Relaxed point defects in InBiO2F2 (P21/c)

Each is one defect in a periodic cell, named by the atoms that it adds and removes. Nearby atoms may have rearranged, and its site needn't be the most stable one. Unless it was free, the lattice is the bulk crystal's, which may come from another functional.

F in place of one In atom (Bi16F33In15O32, charge -4), loosely relaxed in r2SCAN:
96
Lattice="-1.1026 0 10.9386 -10.3281 0 -5.8417 -0.5513 -10.9762 5.4693" pbc="T T T"
O -10.31 -4.068 -3.088
F -8.28 -1.143 -3.048
In -9.767 -5.679 -1.691
Bi -6.579 -2.77 -1.684
In -9.798 -0.112 -1.644
Bi -4.009 -0.013 -1.544
F -7.852 -4.819 -1.2
O -10.822 -1.505 -0.532
O -10.605 -9.687 -0.315
F -8.514 -7.155 -0.33
O -10.596 -4.22 -0.341
F -8.253 -1.649 -0.167
O -5.433 -1.389 -0.242
O -5.439 -4.128 -0.146
F -3.047 -0.686 0.76
Bi -6.795 -5.505 1.034
In -10.047 -8.11 1.06
In -10.014 -2.559 1.063
Bi -4.314 -2.679 1.303
F -8.155 -9.007 1.553
F -8.159 -3.561 1.583
O -10.927 -9.605 2.349
F -8.796 -6.638 2.375
O -10.854 -4.194 2.367
F -8.632 -1.103 2.423
O -5.729 -6.859 2.531
O -5.686 -1.393 2.488
O -5.681 -4.126 2.574
O -0.561 -1.372 2.641
O -5.802 -9.547 2.653
F -2.598 -4.377 2.682
F -3.212 -1.975 3.294
F -3.263 -7.429 3.627
Bi -7.082 -2.755 3.721
In -10.324 -0.147 3.698
Bi -7.122 -8.245 3.827
In -10.305 -5.675 3.8
In -1.298 -8.415 4.016
In -1.351 -2.894 4.025
Bi -4.577 -5.523 4.071
F -8.327 -10.313 4.212
F -8.352 -4.764 4.215
Bi -4.443 -0.034 4.252
O -11.016 -9.459 4.999
F -9.122 -7.009 5.125
O -11.108 -4.123 5.123
F -9.079 -1.611 5.133
O -6.005 -1.396 5.223
O -5.943 -9.572 5.319
O -5.963 -6.859 5.261
O -5.928 -4.081 5.339
F -2.88 -3.961 5.343
O -0.786 -6.889 5.435
F -2.861 -9.24 5.613
F -3.215 -1.41 5.665
F -3.553 -6.224 6.306
Bi -7.323 -10.961 6.489
In -10.606 -8.1 6.517
Bi -7.334 -5.421 6.515
In -10.597 -2.531 6.521
In -1.67 -10.82 6.734
F -8.493 -8.837 6.835
Bi -4.853 -8.243 6.825
In -1.627 -5.358 6.751
Bi -4.814 -2.59 6.777
F -8.674 -3.469 6.964
F -9.369 -6.569 7.828
O -6.257 -6.849 7.985
O -6.372 -1.431 8.036
O -6.194 -9.616 8.103
O -11.074 -9.33 8.104
F -3.14 -4.321 8.121
O -6.28 -4.172 8.088
F -3.21 -9.918 8.232
O -1.065 -6.918 8.165
O -0.902 -1.528 8.255
F -3.745 -7.388 8.9
F -3.83 -2.004 9.039
Bi -7.646 -8.302 9.19
In -1.936 -8.41 9.52
Bi -5.172 -5.524 9.538
In -1.86 -2.924 9.469
F -8.886 -10.288 9.774
F -3.675 -9.189 10.742
O -6.532 -6.884 10.704
O -6.574 -9.518 10.785
O -1.408 -6.788 10.894
F -3.394 -3.896 10.871
O -1.389 -1.36 10.894
F -4.141 -6.248 11.799
Bi -7.869 -10.935 11.96
In -2.203 -5.295 12.218
Bi -5.382 -8.313 12.307
F -5.256 -10.942 12.41
O -1.673 -6.818 13.621
F -3.662 -9.767 13.952

F in place of one In atom (Bi16F33In15O32, charge -1, atomic moments summing to 0.9 μB), loosely relaxed in r2SCAN:
96
Lattice="-1.1026 0 10.9386 -10.3281 0 -5.8417 -0.5513 -10.9762 5.4693" pbc="T T T"
F -8.287 -1.086 -3.16
O -10.324 -4.128 -3.101
In -9.737 -5.677 -1.683
Bi -6.551 -2.788 -1.676
In -9.748 -0.101 -1.693
Bi -4.009 -0.032 -1.489
F -7.805 -4.834 -1.256
O -10.572 -9.629 -0.412
F -8.515 -7.147 -0.365
O -10.58 -4.109 -0.362
F -8.808 -1.647 -0.449
O -5.436 -1.398 -0.22
O -5.413 -4.109 -0.142
F -3.041 -0.692 0.832
In -10.019 -8.063 1.042
Bi -6.781 -5.495 1.032
In -10.024 -2.623 1.161
Bi -4.327 -2.679 1.347
F -8.056 -3.443 1.393
F -8.132 -8.984 1.524
O -10.884 -9.612 2.303
F -8.697 -1.11 2.334
F -8.775 -6.637 2.364
O -10.832 -4.231 2.376
O -5.708 -6.863 2.537
O -5.691 -1.361 2.507
O -5.731 -9.626 2.598
O -5.691 -4.125 2.568
F -2.606 -4.421 2.702
O -0.547 -1.404 2.793
F -3.285 -7.366 3.634
F -3.297 -2.054 3.619
Bi -7.093 -2.75 3.719
Bi -7.081 -8.264 3.777
In -10.283 -5.707 3.801
In -10.313 -0.255 3.759
In -1.406 -8.371 4.029
In -1.403 -3.018 3.972
Bi -4.606 -5.492 4.087
F -8.308 -10.342 4.211
F -8.361 -4.781 4.23
O -11.043 -9.528 5.005
F -9.077 -7.08 5.107
O -11.117 -4.151 5.13
F -9.094 -1.672 5.085
O -6.069 -1.395 5.206
O -5.919 -9.584 5.315
O -5.992 -6.852 5.26
O -5.987 -4.062 5.347
O -0.783 -6.828 5.429
F -2.854 -3.892 5.449
O -0.924 -1.408 5.465
F -2.837 -9.263 5.59
F -2.146 -0.776 5.894
F -3.552 -6.221 6.281
Bi -7.301 -10.923 6.518
In -10.578 -8.09 6.492
Bi -7.361 -5.427 6.493
In -10.589 -2.572 6.549
F -4.394 -0.236 6.684
In -1.676 -10.827 6.77
Bi -4.841 -8.189 6.812
In -1.64 -5.344 6.769
Bi -4.9 -2.601 6.817
F -8.591 -8.923 6.913
F -8.677 -3.461 7.017
F -9.375 -6.623 7.818
O -11.252 -9.502 7.995
O -6.259 -6.827 7.988
O -6.359 -1.404 8.01
O -6.196 -9.618 8.106
O -6.232 -4.087 8.066
F -3.17 -9.884 8.225
O -1.052 -6.941 8.162
F -3.132 -4.37 8.176
O -0.937 -1.585 8.315
F -3.731 -7.335 8.848
F -3.875 -2.065 9.076
Bi -7.644 -8.253 9.214
In -1.96 -8.412 9.5
Bi -5.133 -5.511 9.546
In -1.908 -2.972 9.522
Bi -5.099 -10.94 9.701
F -8.947 -10.283 9.729
F -3.7 -9.102 10.694
O -6.517 -6.882 10.706
O -6.569 -9.549 10.786
O -1.37 -6.837 10.897
F -3.404 -3.906 10.928
O -1.396 -1.362 10.984
F -4.109 -6.269 11.767
Bi -7.948 -10.939 11.944
In -2.195 -5.349 12.211
Bi -5.346 -8.296 12.307
O -1.637 -6.897 13.628
F -3.773 -9.679 13.89

F in place of one In atom (Bi16F33In15O32, charge -3, atomic moments summing to 0.9 μB), loosely relaxed in r2SCAN:
96
Lattice="-1.1026 0 10.9386 -10.3281 0 -5.8417 -0.5513 -10.9762 5.4693" pbc="T T T"
O -10.348 -4.064 -3.069
F -8.246 -1.135 -3.078
In -9.772 -5.653 -1.674
Bi -6.571 -2.78 -1.69
In -9.738 -0.155 -1.626
Bi -4.005 -0.027 -1.541
F -7.857 -4.81 -1.21
F -8.522 -7.143 -0.353
O -10.566 -9.662 -0.307
O -10.6 -4.161 -0.331
F -8.372 -1.606 -0.284
O -5.432 -4.131 -0.157
O -5.444 -1.387 -0.241
F -3.021 -0.667 0.741
Bi -6.776 -5.506 1.021
In -10.023 -8.074 1.076
In -10.023 -2.545 1.079
Bi -4.308 -2.667 1.288
F -8.127 -8.976 1.533
F -8.128 -3.517 1.509
O -10.869 -9.596 2.387
F -8.799 -6.62 2.368
O -10.841 -4.181 2.384
F -8.676 -1.115 2.389
O -5.706 -6.861 2.521
O -5.682 -1.388 2.493
O -5.779 -9.564 2.633
O -5.678 -4.123 2.563
F -2.623 -4.371 2.684
O -0.503 -1.362 2.693
F -3.149 -1.907 3.193
F -3.258 -7.407 3.642
Bi -7.079 -2.757 3.709
In -10.317 -0.177 3.731
Bi -7.098 -8.241 3.799
In -10.303 -5.679 3.814
In -1.336 -8.405 4.039
Bi -4.572 -5.514 4.073
In -1.407 -2.872 4.057
F -8.323 -10.278 4.202
F -8.363 -4.77 4.223
Bi -4.443 -0.041 4.26
O -11.015 -9.497 5.025
F -9.113 -7.053 5.115
O -11.12 -4.134 5.139
F -9.094 -1.625 5.113
O -6.022 -1.396 5.213
O -5.937 -9.574 5.312
O -5.96 -6.862 5.261
O -5.941 -4.071 5.332
F -2.878 -4.029 5.332
O -0.592 -1.442 5.363
O -0.783 -6.859 5.453
F -2.804 -9.217 5.634
F -3.226 -1.536 5.562
F -3.553 -6.242 6.328
Bi -7.309 -10.943 6.5
In -10.599 -8.077 6.545
Bi -7.325 -5.426 6.501
In -10.586 -2.555 6.542
In -1.657 -10.81 6.77
Bi -4.843 -8.231 6.816
In -1.635 -5.346 6.769
Bi -4.83 -2.597 6.786
F -8.56 -8.877 6.887
F -4.663 -0.011 6.882
F -8.684 -3.487 6.977
F -9.382 -6.57 7.817
O -11.198 -9.413 8.044
O -6.249 -6.853 7.979
O -6.381 -1.424 8.024
O -6.198 -9.623 8.087
F -3.13 -4.332 8.134
O -6.281 -4.168 8.078
F -3.152 -9.905 8.237
O -1.069 -6.917 8.188
O -0.949 -1.522 8.272
F -3.756 -7.399 8.917
F -3.842 -2.027 9.069
Bi -7.629 -8.293 9.203
In -1.949 -8.414 9.531
Bi -5.162 -5.521 9.533
In -1.882 -2.935 9.488
F -8.915 -10.278 9.74
O -6.515 -6.887 10.7
O -6.562 -9.527 10.773
F -3.638 -9.203 10.754
O -1.391 -6.814 10.921
F -3.392 -3.899 10.884
O -1.381 -1.355 10.932
F -4.123 -6.255 11.797
Bi -7.877 -10.93 11.963
In -2.214 -5.303 12.239
Bi -5.356 -8.323 12.309
O -1.661 -6.833 13.649
F -3.726 -9.74 13.955

O in place of one F atom (Bi16F31In16O33, charge -1), loosely relaxed in r2SCAN:
96
Lattice="-1.1026 0 10.9386 -10.3281 0 -5.8417 -0.5513 -10.9762 5.4693" pbc="T T T"
O -10.335 -4.102 -3.077
F -8.28 -1.114 -3.092
In -9.787 -5.683 -1.672
Bi -6.53 -2.754 -1.7
In -9.798 -0.171 -1.633
F -7.866 -4.748 -1.237
F -8.558 -7.112 -0.374
F -8.561 -1.619 -0.368
O -10.627 -9.642 -0.344
O -10.615 -4.148 -0.346
O -5.434 -4.1 -0.153
O -5.446 -1.395 -0.214
F -3.007 -0.744 0.863
In -10.055 -8.071 1.045
Bi -6.809 -5.491 1
In -10.056 -2.568 1.07
Bi -4.341 -2.695 1.317
F -8.11 -8.954 1.479
F -8.134 -3.473 1.487
O -10.872 -9.587 2.398
F -8.829 -6.627 2.357
O -10.876 -4.112 2.384
F -8.807 -1.133 2.375
O -5.714 -6.84 2.523
O -5.729 -1.355 2.501
O -5.678 -9.614 2.598
O -5.723 -4.115 2.57
F -2.603 -4.394 2.739
O -0.552 -1.397 2.735
F -3.321 -2.047 3.584
Bi -7.083 -8.247 3.743
F -3.359 -7.444 3.666
Bi -7.124 -2.77 3.723
In -10.318 -5.673 3.79
In -10.3 -0.181 3.815
Bi -4.444 -10.94 4.002
In -1.432 -8.471 3.972
In -1.396 -2.92 4.046
Bi -4.629 -5.5 4.06
Bi -4.594 -0.043 4.071
F -8.392 -4.781 4.218
F -8.422 -10.24 4.252
O -11.224 -9.627 5.14
F -9.097 -7.116 5.09
O -11.141 -4.147 5.128
F -9.089 -1.629 5.113
O -6.017 -6.855 5.241
O -6.01 -1.397 5.226
O -5.962 -9.567 5.307
O -6.025 -4.091 5.32
O -0.854 -6.873 5.417
F -2.914 -9.362 5.501
F -2.886 -3.856 5.469
O -0.855 -1.346 5.48
F -3.617 -6.174 6.34
F -3.602 -0.778 6.255
Bi -7.344 -10.933 6.447
In -10.587 -8.075 6.536
Bi -7.397 -5.451 6.488
In -10.592 -2.578 6.555
In -1.652 -10.815 6.783
Bi -4.879 -8.187 6.794
In -1.67 -5.329 6.754
Bi -4.889 -2.734 6.797
F -8.634 -8.926 6.942
F -8.666 -3.457 6.967
F -9.378 -6.609 7.842
O -11.351 -9.599 7.876
O -6.284 -6.853 7.96
O -6.228 -1.349 7.966
O -6.231 -9.61 8.054
O -6.27 -4.134 8.058
F -3.155 -9.86 8.19
O -1.105 -6.888 8.162
F -3.145 -4.356 8.198
O -1.091 -1.401 8.209
F -3.85 -7.49 9.024
F -3.828 -2.005 9.044
Bi -7.625 -8.262 9.238
In -1.944 -8.405 9.492
In -1.92 -2.931 9.509
Bi -5.172 -5.537 9.553
F -8.918 -10.28 9.735
O -6.585 -6.835 10.656
O -6.483 -9.612 10.815
F -3.507 -9.343 10.853
O -1.369 -6.846 10.902
F -3.424 -3.858 10.931
O -1.362 -1.368 10.937
F -4.118 -6.222 11.78
Bi -7.903 -10.945 11.949
In -2.209 -5.322 12.233
In -2.292 -10.776 12.319
Bi -5.252 -8.335 12.401
O -3.798 -9.784 13.613
O -1.663 -6.9 13.63

O in place of one Bi atom (Bi15F32In16O33, charge +1), loosely relaxed in r2SCAN:
96
Lattice="-1.1026 0 10.9386 -10.3281 0 -5.8417 -0.5513 -10.9762 5.4693" pbc="T T T"
O -10.282 -4.08 -3.071
F -8.32 -1.214 -2.982
Bi -6.598 -2.729 -1.814
In -9.785 -0.175 -1.691
In -9.772 -5.661 -1.65
Bi -4.079 -0.181 -1.365
F -7.821 -4.836 -1.243
O -10.603 -9.623 -0.351
F -8.556 -7.138 -0.368
O -10.61 -4.137 -0.344
F -8.531 -1.56 -0.315
O -5.41 -4.152 -0.161
O -5.479 -1.414 -0.193
F -3.055 -0.733 0.738
Bi -6.822 -5.451 0.993
In -10.024 -8.083 1.077
In -10.018 -2.573 1.063
Bi -4.346 -2.786 1.322
F -8.112 -3.532 1.441
F -8.184 -8.901 1.652
F -8.775 -1.163 2.328
O -5.743 -9.722 2.356
O -10.947 -9.588 2.381
F -8.786 -6.546 2.398
O -10.883 -4.09 2.378
O -5.699 -6.902 2.522
O -5.704 -1.349 2.48
O -5.722 -4.148 2.586
F -2.587 -4.315 2.721
O -0.596 -1.391 2.687
F -3.268 -7.467 3.535
F -3.287 -1.936 3.572
Bi -7.273 -8.224 3.734
In -10.322 -5.641 3.785
Bi -7.135 -2.737 3.819
In -10.251 -0.166 3.824
In -1.382 -8.418 4.042
In -1.382 -2.92 4.027
Bi -4.659 -5.508 4.128
Bi -4.625 -0.163 4.058
F -8.5 -10.152 4.305
F -8.42 -4.77 4.268
F -9.098 -7.228 4.985
F -9.134 -1.705 4.979
O -11.208 -9.631 5.114
O -11.127 -4.115 5.132
O -5.848 -1.555 5.144
O -6.039 -9.607 5.229
O -6.075 -6.879 5.233
O -6.035 -4.151 5.345
F -2.89 -3.897 5.42
O -0.824 -1.361 5.441
F -2.888 -9.314 5.485
O -0.829 -6.842 5.452
F -3.581 -0.698 6.309
F -3.631 -6.235 6.357
Bi -7.414 -10.965 6.486
In -10.633 -8.076 6.516
Bi -7.432 -5.444 6.484
In -10.548 -2.517 6.535
In -1.699 -10.796 6.747
Bi -4.947 -8.228 6.789
In -1.692 -5.317 6.766
Bi -4.922 -2.681 6.796
F -8.654 -8.893 6.948
F -8.646 -3.442 6.95
O -11.423 -9.579 7.856
O -6.332 -6.865 7.947
F -9.384 -6.693 7.878
O -6.321 -4.189 8.032
O -6.326 -9.61 8.134
O -6.212 -1.491 8.111
F -3.223 -9.937 8.208
O -1.082 -6.878 8.178
F -3.146 -4.355 8.216
O -1.056 -1.378 8.188
F -3.861 -7.518 8.987
Bi -7.797 -8.226 9.121
F -3.775 -1.939 9.117
F -8.915 -10.201 9.499
In -1.972 -8.405 9.483
Bi -5.182 -5.519 9.462
In -1.905 -2.905 9.51
O -6.473 -6.975 10.685
O -1.371 -6.82 10.911
F -3.409 -3.86 10.933
O -1.369 -1.33 10.921
F -3.453 -9.247 10.977
O -6.646 -9.696 11.088
F -4.135 -6.142 11.832
O -7.13 -10.403 12.139
In -2.172 -5.264 12.243
In -2.23 -10.807 12.253
Bi -5.274 -7.998 12.296
O -1.658 -6.865 13.643
F -3.704 -9.853 13.691

O in place of one Bi atom (Bi15F32In16O33, charge -1), loosely relaxed in r2SCAN:
96
Lattice="-1.1026 0 10.9386 -10.3281 0 -5.8417 -0.5513 -10.9762 5.4693" pbc="T T T"
O -10.291 -4.078 -3.065
F -8.317 -1.219 -2.987
Bi -6.585 -2.721 -1.797
In -9.785 -0.174 -1.685
In -9.777 -5.656 -1.649
Bi -4.073 -0.15 -1.411
F -7.832 -4.823 -1.221
F -8.557 -7.133 -0.357
O -10.599 -9.613 -0.342
O -10.604 -4.13 -0.336
F -8.533 -1.556 -0.311
O -5.41 -4.114 -0.153
O -5.476 -1.391 -0.18
F -3.045 -0.729 0.788
Bi -6.808 -5.427 1.004
In -10.042 -8.07 1.085
In -10.022 -2.567 1.071
Bi -4.347 -2.732 1.343
F -8.104 -3.501 1.443
F -8.198 -8.897 1.643
F -8.77 -1.148 2.336
O -5.68 -9.65 2.373
O -10.931 -9.583 2.395
F -8.804 -6.53 2.377
O -10.868 -4.088 2.39
O -5.684 -6.863 2.516
O -5.719 -1.335 2.498
O -5.72 -4.131 2.601
F -2.583 -4.337 2.746
O -0.591 -1.385 2.702
F -3.292 -7.485 3.596
F -3.289 -1.978 3.584
Bi -7.218 -8.286 3.658
In -10.325 -5.648 3.803
Bi -7.123 -2.723 3.83
In -10.26 -0.162 3.838
In -1.375 -2.914 4.035
In -1.373 -8.409 4.05
Bi -4.653 -5.51 4.131
Bi -4.607 -0.124 4.123
F -8.47 -10.179 4.281
F -8.415 -4.774 4.268
F -9.118 -7.199 5.02
F -9.135 -1.717 4.99
O -11.184 -9.624 5.126
O -11.128 -4.121 5.139
O -6.02 -9.598 5.241
O -6.044 -6.882 5.237
O -5.836 -1.557 5.157
O -6.041 -4.155 5.353
F -2.877 -9.322 5.487
O -0.83 -6.832 5.461
F -2.881 -3.887 5.451
O -0.82 -1.356 5.451
F -3.617 -6.225 6.38
F -3.561 -0.728 6.358
Bi -7.396 -10.953 6.499
In -10.623 -8.063 6.531
Bi -7.426 -5.478 6.492
In -10.561 -2.522 6.545
In -1.683 -10.794 6.759
Bi -4.944 -8.224 6.79
In -1.675 -5.308 6.779
Bi -4.932 -2.677 6.815
F -8.656 -8.893 6.988
F -8.662 -3.47 6.957
O -11.413 -9.573 7.869
F -9.402 -6.652 7.87
O -6.316 -6.876 7.966
O -6.341 -4.199 8.04
O -6.305 -9.61 8.141
O -6.212 -1.495 8.126
F -3.196 -9.881 8.192
O -1.092 -6.874 8.191
F -3.129 -4.365 8.238
O -1.04 -1.375 8.199
F -3.876 -7.52 9.057
F -3.753 -1.951 9.085
Bi -7.756 -8.284 9.226
F -8.903 -10.239 9.541
In -1.959 -8.405 9.496
Bi -5.191 -5.514 9.472
In -1.887 -2.897 9.52
O -6.478 -6.91 10.702
O -1.39 -6.824 10.923
O -1.364 -1.325 10.931
O -6.55 -9.608 11.014
F -3.441 -9.318 10.959
F -3.402 -3.809 10.955
F -4.133 -6.099 11.815
O -7.169 -10.332 12.103
In -2.175 -5.264 12.249
In -2.197 -10.808 12.264
Bi -5.281 -8.025 12.288
F -3.692 -9.832 13.677
O -1.672 -6.864 13.653

O in place of one Bi atom (Bi15F32In16O33, charge -3), loosely relaxed in r2SCAN:
96
Lattice="-1.1026 0 10.9386 -10.3281 0 -5.8417 -0.5513 -10.9762 5.4693" pbc="T T T"
O -10.324 -4.089 -3.087
F -8.317 -1.237 -3.028
Bi -6.582 -2.691 -1.801
In -9.803 -5.66 -1.665
In -9.765 -0.19 -1.686
Bi -4.102 -0.068 -1.433
F -7.892 -4.784 -1.234
F -8.572 -7.132 -0.382
O -10.6 -9.625 -0.342
O -10.615 -4.141 -0.341
F -8.576 -1.618 -0.347
O -5.539 -1.364 -0.188
O -5.456 -4.045 -0.137
F -3.058 -0.708 0.893
Bi -6.847 -5.41 0.993
In -10.014 -8.087 1.094
In -10.038 -2.572 1.073
Bi -4.384 -2.682 1.334
F -8.126 -3.446 1.495
F -8.169 -8.923 1.642
F -8.867 -6.515 2.309
O -10.901 -9.601 2.397
O -10.872 -4.099 2.384
F -8.844 -1.161 2.354
O -5.738 -6.786 2.477
O -5.767 -1.334 2.506
O -5.723 -4.095 2.628
O -0.565 -1.391 2.701
O -5.504 -9.436 2.801
F -2.588 -4.409 2.793
F -3.22 -2.017 3.489
F -3.283 -7.48 3.616
Bi -7.118 -8.353 3.687
In -10.34 -5.667 3.797
Bi -7.075 -2.774 3.848
In -10.283 -0.172 3.826
In -1.387 -8.418 4.049
In -1.379 -2.922 4.026
Bi -4.651 -5.537 4.113
Bi -4.612 -0.13 4.137
F -8.422 -4.785 4.243
F -8.42 -10.274 4.26
F -9.207 -7.128 5.023
O -5.538 -1.867 5.05
F -9.158 -1.658 5.022
O -11.175 -9.633 5.116
O -11.155 -4.145 5.128
O -5.983 -6.959 5.228
O -6.038 -9.652 5.4
O -6.04 -4.274 5.393
O -0.826 -1.362 5.444
F -2.865 -9.349 5.464
O -0.823 -6.851 5.465
F -2.87 -3.865 5.484
F -3.583 -6.223 6.35
F -3.519 -0.839 6.409
Bi -7.43 -10.935 6.549
In -10.651 -8.053 6.515
Bi -7.415 -5.538 6.492
In -10.569 -2.546 6.528
In -1.682 -10.806 6.765
Bi -4.923 -8.265 6.827
In -1.667 -5.332 6.779
F -8.677 -8.846 6.858
F -8.68 -3.514 6.897
Bi -4.865 -2.767 6.878
F -9.48 -6.577 7.802
O -11.442 -9.578 7.852
O -6.232 -6.857 7.948
O -6.327 -9.597 8.127
O -6.397 -4.22 8.073
O -6.2 -1.476 8.072
F -3.144 -9.808 8.171
O -1.113 -6.903 8.192
O -1.08 -1.389 8.196
F -3.096 -4.434 8.278
F -3.889 -7.519 9.13
F -3.774 -2.028 9.107
Bi -7.779 -8.216 9.172
F -8.989 -10.141 9.407
In -1.972 -8.421 9.502
Bi -5.221 -5.511 9.542
In -1.905 -2.917 9.521
O -6.631 -6.739 10.661
O -6.817 -9.127 10.914
O -1.453 -6.837 10.92
O -1.39 -1.34 10.925
O -6.722 -10.555 10.991
F -3.443 -9.417 10.96
F -3.412 -3.802 11.008
F -4.189 -6.128 11.822
In -2.245 -5.294 12.244
In -2.21 -10.821 12.252
Bi -5.447 -8.172 12.369
F -3.701 -9.861 13.683
O -1.704 -6.878 13.655

O in place of one Bi atom (Bi15F32In16O33, charge -2, atomic moments summing to 0.9 μB), loosely relaxed in r2SCAN:
96
Lattice="-1.1026 0 10.9386 -10.3281 0 -5.8417 -0.5513 -10.9762 5.4693" pbc="T T T"
O -10.318 -4.1 -3.09
F -8.317 -1.236 -3.023
Bi -6.592 -2.684 -1.828
In -9.797 -5.663 -1.664
In -9.76 -0.188 -1.692
Bi -4.104 -0.077 -1.406
F -7.877 -4.805 -1.238
F -8.564 -7.157 -0.37
O -10.579 -9.634 -0.345
O -10.618 -4.149 -0.346
F -8.559 -1.615 -0.337
O -5.446 -4.086 -0.161
O -5.559 -1.386 -0.19
F -3.056 -0.72 0.886
Bi -6.841 -5.436 0.974
In -10.021 -8.091 1.105
In -10.04 -2.585 1.066
Bi -4.372 -2.726 1.295
F -8.126 -3.494 1.467
F -8.201 -8.948 1.705
F -8.86 -6.51 2.31
O -10.936 -9.607 2.391
O -10.886 -4.104 2.377
F -8.833 -1.212 2.357
O -5.72 -6.767 2.494
O -5.71 -1.323 2.483
O -5.715 -4.086 2.602
O -0.569 -1.401 2.691
F -2.592 -4.362 2.752
O -5.465 -9.388 2.892
F -3.253 -7.464 3.535
F -3.245 -2.001 3.515
Bi -7.122 -8.347 3.728
In -10.35 -5.666 3.789
Bi -7.103 -2.771 3.829
In -10.269 -0.185 3.82
In -1.356 -8.427 4.046
In -1.368 -2.928 4.021
Bi -4.646 -5.498 4.118
Bi -4.568 -0.187 4.051
F -8.434 -4.766 4.238
F -8.413 -10.273 4.294
F -9.2 -7.111 5.038
F -9.147 -1.674 5.023
O -11.164 -9.634 5.113
O -11.167 -4.144 5.121
O -5.683 -1.729 5.082
O -5.971 -6.94 5.231
O -6.042 -4.228 5.348
O -0.816 -1.365 5.432
O -6.046 -9.658 5.462
F -2.858 -9.331 5.463
O -0.816 -6.859 5.46
F -2.878 -3.872 5.452
F -3.581 -6.244 6.332
F -3.519 -0.816 6.355
Bi -7.443 -10.958 6.545
In -10.643 -8.055 6.505
Bi -7.413 -5.504 6.463
In -10.572 -2.553 6.519
In -1.678 -10.813 6.753
Bi -4.918 -8.257 6.843
In -1.676 -5.337 6.772
Bi -4.903 -2.707 6.847
F -8.642 -8.835 6.864
F -8.679 -3.509 6.904
O -11.414 -9.584 7.849
F -9.444 -6.6 7.818
O -6.278 -6.866 7.928
O -6.366 -4.209 8.045
O -6.215 -1.444 8.073
F -3.187 -9.874 8.194
O -6.315 -9.592 8.235
O -1.118 -6.906 8.188
F -3.128 -4.414 8.232
O -1.077 -1.388 8.183
Bi -7.811 -8.193 9.115
F -3.89 -7.528 9.095
F -3.784 -2.018 9.078
F -8.919 -10.217 9.396
In -1.978 -8.427 9.5
Bi -5.224 -5.531 9.526
In -1.917 -2.92 9.501
O -6.611 -6.823 10.633
O -1.454 -6.841 10.914
O -1.39 -1.347 10.911
F -3.435 -9.401 10.95
F -3.433 -3.846 10.956
O -7.106 -9.155 11.146
O -6.542 -10.349 11.191
F -4.197 -6.154 11.856
In -2.202 -10.821 12.242
In -2.239 -5.298 12.237
Bi -5.415 -8.135 12.469
O -1.681 -6.881 13.65
F -3.691 -9.846 13.672

O in place of one In atom (Bi16F32In15O33, charge +1), loosely relaxed in r2SCAN:
96
Lattice="-1.1026 0 10.9386 -10.3281 0 -5.8417 -0.5513 -10.9762 5.4693" pbc="T T T"
F -8.297 -1.086 -3.261
O -10.312 -4.16 -3.126
In -9.621 -0.039 -1.877
In -9.713 -5.717 -1.705
Bi -6.525 -2.819 -1.657
Bi -4.013 -0.04 -1.441
F -7.836 -4.827 -1.236
F -9.16 -1.549 -0.464
F -8.509 -7.177 -0.372
O -10.604 -4.021 -0.376
O -10.601 -9.64 -0.32
O -5.417 -1.427 -0.185
O -5.39 -4.124 -0.139
F -2.954 -0.778 0.809
In -10.024 -8.026 1.042
Bi -6.748 -5.523 1.039
In -9.838 -2.759 1.128
F -7.831 -3.286 1.186
Bi -4.328 -2.714 1.36
F -8.177 -9.024 1.563
O -10.924 -9.528 2.333
F -8.791 -6.621 2.349
O -10.803 -4.083 2.429
F -8.877 -1.232 2.407
O -5.687 -6.881 2.543
O -5.676 -1.376 2.548
O -5.697 -9.643 2.603
O -5.681 -4.151 2.582
F -2.603 -4.454 2.702
O -0.547 -1.401 2.834
F -3.224 -7.341 3.624
F -3.204 -2.008 3.71
Bi -7.069 -8.269 3.77
In -10.273 -5.757 3.827
Bi -7.071 -2.783 3.765
In -10.269 -0.139 3.819
In -1.399 -3.078 3.901
In -1.385 -8.425 4.029
Bi -4.601 -5.523 4.098
F -8.238 -10.421 4.179
F -8.397 -4.818 4.244
O -11.129 -9.768 5.035
F -9.091 -7.21 5.096
O -11.156 -4.231 5.122
F -9.099 -1.68 5.063
O -6.07 -1.423 5.221
O -5.942 -9.618 5.333
O -5.997 -6.879 5.257
O -6.015 -4.089 5.348
O -0.774 -6.783 5.432
F -2.825 -3.854 5.468
F -2.864 -9.292 5.558
O -1.484 -0.331 5.963
F -3.575 -6.186 6.312
Bi -7.387 -5.461 6.501
In -10.568 -2.622 6.501
Bi -7.279 -10.947 6.552
In -10.616 -8.204 6.556
F -4.238 -0.382 6.566
In -1.678 -10.81 6.748
Bi -4.844 -8.195 6.809
In -1.659 -5.312 6.766
Bi -4.917 -2.635 6.806
F -8.664 -9.023 6.964
F -8.686 -3.482 7.019
O -1.8 -0.364 7.149
F -9.351 -6.663 7.823
O -11.4 -9.626 7.93
O -1.056 -1.49 7.932
O -6.263 -6.842 7.981
O -6.332 -1.412 8.025
O -6.207 -9.623 8.082
O -6.276 -4.112 8.084
F -3.179 -9.909 8.198
O -1.069 -6.854 8.176
F -3.082 -4.381 8.212
F -3.756 -7.373 8.854
F -3.752 -2.01 9.009
Bi -7.631 -8.256 9.223
In -2.001 -8.427 9.479
Bi -5.141 -5.533 9.538
In -1.958 -3.024 9.554
Bi -5.103 -10.952 9.678
F -8.884 -10.305 9.703
F -3.656 -9.14 10.713
O -6.516 -6.873 10.71
O -6.536 -9.563 10.799
O -1.339 -6.976 10.919
O -1.343 -1.391 10.85
F -3.421 -3.896 10.955
F -4.081 -6.288 11.727
Bi -7.914 -10.935 11.965
In -2.193 -5.427 12.214
Bi -5.319 -8.299 12.326
O -1.614 -6.935 13.639
F -3.883 -9.671 13.877
